Computed properties of Ga2AlPSe3 (Cm)

This crystal was derived from Ga2AlAsSe3 (Cm; itself a constructed crystal) by replacing As by P.

HSE06: hybrid DFT (VASP), gave the structure
r2SCAN: meta-GGA DFT (VASP), relaxed for itself
PET-MAD-S 1.6: machine-learned potential, relaxed for itself

Computing times, on virtual CPUs of a shared Intel Xeon server
Method | k-points | One run
HSE06 (VASP) | 5×5×3 | 24 min on 16 CPUs
r2SCAN (VASP) | 9×9×5 | 4.1 min on 4 CPUs
LAK (VASP) | 9×9×5 | 16 min on 2 CPUs
SCAN+rVV10 (VASP) | 9×9×5 | 8.2 min on 2 CPUs
PET-MAD-S 1.6 | n/a | under 1 s on 1 CPU
One run is the wall time to compute the 7-atom cell from scratch, at fixed geometry with those k-points, plus any analysis of its bands, orbitals and charges, which differs between methods. Semilocal runs correct the energies, forces and stresses of HSE06 (VASP) for a coarse k-mesh, and a single run's time leaves them out.

The formation energy's elemental references include orthorhombic P. The HSE06 k-mesh is coarse, which can put its gap about 0.05 eV off.

The crystal is monoclinic (Cm). Its primitive cell in JSON:
{"lattice_angstrom": [[6.4439, -1.9219, 0.0078], [6.4439, 1.9219, 0.0078], [-1.0428, 0.0, 6.6829]], "species": ["Al", "Ga", "Ga", "P", "Se", "Se", "Se"], "fractional": [[0.7656, 0.7656, 0.231], [0.0029, 0.0029, 0.0064], [0.5072, 0.5072, 0.4839], [0.5775, 0.5775, 0.1814], [0.8198, 0.8198, 0.9217], [0.3166, 0.3166, 0.4493], [0.0775, 0.0775, 0.6851]]}

At 0 K, PET-MAD-S 1.6 finds no imaginary vibration in a supercell of 56 atoms.

Property | Method and value
Band gap (eV) | HSE06 gives 1.49, r2SCAN gives 0.96
Formation energy (eV/atom) | HSE06 gives −0.728, r2SCAN gives −0.734, PET-MAD-S 1.6 gives −0.736
Volume per atom (Å³) | HSE06 gives 23.65, r2SCAN gives 23.55, PET-MAD-S 1.6 gives 23.61
Bulk modulus (GPa) | PET-MAD-S 1.6 gives 46
Harmonic-mean electron mass (m_e) | r2SCAN gives 0.162
Harmonic-mean hole mass (m_e) | r2SCAN gives 0.86

In HSE06 the gap is indirect. Local-orbital WC in the program SIESTA disagrees on the band gap, giving 0.44 eV.